Relaxed structures: Pm-3m CsBr(110) on P63mc CdS(11-20)

6 cells of CsBr(110) on 3 of CdS(11-20), with [1-11] along [1-100]; the film is strained by −2.9% and −3.1% in the plane and +1.8% along its normal. The learned potential PET-MAD placed the film on the substrate, for up to three pairs of terminations. DFT then relaxed up to 6 Å on each side of the interface, with the rest of the substrate held and the rest of the film rigid, and the same atoms of each slab alone.

The interface (36 Br, 54 Cd, 36 Cs and 54 S atoms), relaxed in r2SCAN+rVV10:
180
Lattice="0 7.1867 0 -20.2823 0 0 0 0 50.4" pbc="T T F"
S -19.54 2.268 7.576
S -12.779 2.268 7.576
S -6.018 2.268 7.576
S -16.159 4.918 7.58
S -9.399 4.918 7.58
S -2.638 4.918 7.58
Cd -17.235 2.802 8.195
Cd -10.474 2.802 8.195
Cd -3.713 2.802 8.195
Cd -13.854 4.382 8.194
Cd -7.093 4.382 8.194
Cd -0.332 4.382 8.194
Cd -13.53 1.165 9.698
Cd -6.769 1.165 9.698
Cd -0.008 1.165 9.698
Cd -16.911 6.02 9.701
Cd -10.15 6.02 9.701
Cd -3.39 6.02 9.701
S -16.096 1.238 9.798
S -9.335 1.238 9.798
S -2.574 1.238 9.798
S -19.477 5.948 9.797
S -12.716 5.948 9.797
S -5.955 5.948 9.797
S -19.473 2.373 11.819
S -12.713 2.373 11.819
S -5.952 2.373 11.819
S -16.093 4.813 11.821
S -9.332 4.813 11.821
S -2.571 4.813 11.821
Cd -16.926 2.417 11.891
Cd -10.165 2.417 11.891
Cd -3.404 2.417 11.891
Cd -13.544 4.767 11.891
Cd -6.784 4.767 11.891
Cd -0.023 4.767 11.891
Cd -20.28 1.198 13.917
S -16.059 1.198 13.917
Cd -13.519 1.198 13.917
S -9.299 1.198 13.917
Cd -6.758 1.198 13.917
S -2.538 1.198 13.917
S -19.44 5.989 13.917
Cd -16.899 5.989 13.917
S -12.679 5.989 13.917
Cd -10.138 5.989 13.917
S -5.918 5.989 13.917
Cd -3.378 5.989 13.917
S -19.44 2.396 15.991
Cd -16.899 2.396 15.991
S -12.679 2.396 15.991
Cd -10.138 2.396 15.991
S -5.918 2.396 15.991
Cd -3.378 2.396 15.991
Cd -20.28 4.791 15.991
S -16.059 4.791 15.991
Cd -13.519 4.791 15.991
S -9.299 4.791 15.991
Cd -6.758 4.791 15.991
S -2.538 4.791 15.991
Cd -20.28 1.198 18.066
S -16.059 1.198 18.066
Cd -13.519 1.198 18.066
S -9.299 1.198 18.066
Cd -6.758 1.198 18.066
S -2.538 1.198 18.066
S -19.44 5.989 18.066
Cd -16.899 5.989 18.066
S -12.679 5.989 18.066
Cd -10.138 5.989 18.066
S -5.918 5.989 18.066
Cd -3.378 5.989 18.066
Cd -3.473 2.432 20.029
S -19.389 2.342 20.12
Cd -10.151 2.426 20.148
Cd -20.269 4.718 20.089
S -16.037 4.743 20.106
Cd -6.847 4.811 20.066
S -2.539 4.781 20.119
Cd -16.833 2.334 20.203
S -12.7 2.383 20.161
S -6.005 2.423 20.165
Cd -13.486 4.812 20.185
S -9.374 4.874 20.213
S -2.521 1.205 22.043
S -5.881 6.11 22.044
Cd -20.235 1.051 22.117
S -19.492 5.817 22.233
Cd -16.927 5.823 22.219
Cd -3.325 6.014 22.213
S -16.104 1.055 22.275
Cd -13.547 1.224 22.279
Cd -6.859 1.242 22.3
S -12.73 5.982 22.329
Cd -10.19 6.204 22.262
S -9.386 1.438 22.379
Cd -3.624 2.824 23.534
Cd -6.94 4.518 23.596
Cd -0.289 4.238 23.899
Cd -17.195 2.282 24.217
Cd -10.404 3.054 24.194
S -19.673 2.017 24.326
S -5.915 2.424 24.334
S -16.296 4.608 24.299
Cd -13.809 4.677 24.254
S -2.618 4.911 24.344
S -9.178 5.181 24.346
S -12.747 2.382 24.353
Br -13.727 5.834 26.832
Br -17.134 1.308 26.922
Cs -10.431 7.095 27.107
Cs -0.514 0.186 27.157
Br -10.51 3.429 27.333
Cs -3.855 2.565 27.438
Br -0.372 3.833 27.408
Cs -13.86 2.279 27.498
Cs -7.155 4.796 27.47
Cs -17.295 4.94 27.456
Br -7.212 1.194 27.584
Br -3.852 6.17 27.578
Br -12.261 1.143 30.44
Br -2.077 1.34 30.446
Cs -19.055 2.554 30.413
Br -15.616 3.668 30.419
Cs -12.193 4.769 30.382
Cs -2.116 4.945 30.435
Br -18.982 6.177 30.416
Cs -15.633 0.074 30.49
Cs -5.499 0.077 30.499
Cs -8.867 2.38 30.458
Br -5.49 3.665 30.519
Br -8.91 5.981 30.452
Cs -10.559 0.069 33.514
Cs -0.417 0.069 33.514
Br -17.319 1.266 33.514
Br -7.178 1.266 33.514
Cs -13.939 2.464 33.514
Cs -3.798 2.464 33.514
Br -10.559 3.662 33.514
Br -0.417 3.662 33.514
Cs -17.319 4.86 33.514
Cs -7.178 4.86 33.514
Br -13.939 6.058 33.514
Br -3.798 6.058 33.514
Cs -15.629 0.069 36.589
Cs -5.488 0.069 36.589
Br -12.249 1.266 36.589
Br -2.108 1.266 36.589
Cs -19.01 2.464 36.589
Cs -8.868 2.464 36.589
Br -15.629 3.662 36.589
Br -5.488 3.662 36.589
Cs -12.249 4.86 36.589
Cs -2.108 4.86 36.589
Br -19.01 6.058 36.589
Br -8.868 6.058 36.589
Cs -10.55 0.076 39.673
Cs -0.409 0.076 39.673
Br -17.315 1.274 39.688
Br -7.174 1.274 39.688
Cs -13.931 2.472 39.673
Cs -3.79 2.472 39.673
Br -10.555 3.669 39.688
Br -0.413 3.669 39.688
Cs -17.311 4.867 39.673
Cs -7.17 4.867 39.673
Br -13.935 6.065 39.688
Br -3.794 6.065 39.688
Cs -15.625 0.07 42.742
Cs -5.484 0.07 42.742
Cs -19.006 2.465 42.742
Cs -8.865 2.465 42.742
Cs -12.245 4.861 42.742
Cs -2.104 4.861 42.742
Br -12.248 1.266 42.764
Br -2.107 1.266 42.764
Br -15.628 3.662 42.764
Br -5.487 3.662 42.764
Br -19.009 6.057 42.764
Br -8.867 6.057 42.764

The strained slab of Pm-3m CsBr(110) alone (36 Br and 36 Cs atoms), relaxed in r2SCAN+rVV10:
72
Lattice="0 7.1867 0 -20.2823 0 0 0 0 28.8" pbc="T T F"
Cs -10.573 0.065 6.704
Cs -0.427 0.07 6.716
Br -17.334 1.266 6.683
Br -7.201 1.267 6.687
Cs -13.947 2.467 6.715
Cs -3.813 2.462 6.71
Br -10.578 3.663 6.697
Br -0.439 3.657 6.689
Cs -17.331 4.862 6.687
Cs -7.189 4.859 6.704
Br -13.957 6.057 6.691
Br -3.816 6.061 6.688
Cs -15.64 0.073 9.778
Cs -5.508 0.078 9.776
Br -12.264 1.267 9.77
Br -2.126 1.268 9.772
Cs -19.024 2.47 9.776
Cs -8.882 2.465 9.782
Br -15.647 3.666 9.761
Br -5.504 3.668 9.764
Cs -12.263 4.862 9.783
Cs -2.115 4.86 9.786
Br -19.022 6.061 9.767
Br -8.886 6.058 9.768
Cs -10.574 0.07 12.868
Cs -0.433 0.07 12.868
Br -17.335 1.267 12.868
Br -7.194 1.267 12.868
Cs -13.955 2.465 12.868
Cs -3.814 2.465 12.868
Br -10.574 3.663 12.868
Br -0.433 3.663 12.868
Cs -17.335 4.861 12.868
Cs -7.194 4.861 12.868
Br -13.955 6.059 12.868
Br -3.814 6.059 12.868
Cs -15.645 0.07 15.943
Cs -5.504 0.07 15.943
Br -12.265 1.267 15.943
Br -2.123 1.267 15.943
Cs -19.025 2.465 15.943
Cs -8.884 2.465 15.943
Br -15.645 3.663 15.943
Br -5.504 3.663 15.943
Cs -12.265 4.861 15.943
Cs -2.123 4.861 15.943
Br -19.025 6.059 15.943
Br -8.884 6.059 15.943
Cs -10.566 0.077 19.027
Cs -0.425 0.077 19.027
Br -17.331 1.275 19.042
Br -7.19 1.275 19.042
Cs -13.946 2.473 19.027
Cs -3.805 2.473 19.027
Br -10.571 3.67 19.042
Br -0.429 3.67 19.042
Cs -17.327 4.868 19.027
Cs -7.186 4.868 19.027
Br -13.951 6.066 19.042
Br -3.81 6.066 19.042
Cs -15.641 0.07 22.096
Cs -5.5 0.07 22.096
Br -12.264 1.267 22.117
Br -2.123 1.267 22.117
Cs -19.021 2.466 22.096
Cs -8.88 2.466 22.096
Br -15.644 3.663 22.117
Br -5.503 3.663 22.117
Cs -12.261 4.862 22.096
Cs -2.12 4.862 22.096
Br -19.024 6.058 22.117
Br -8.883 6.058 22.117
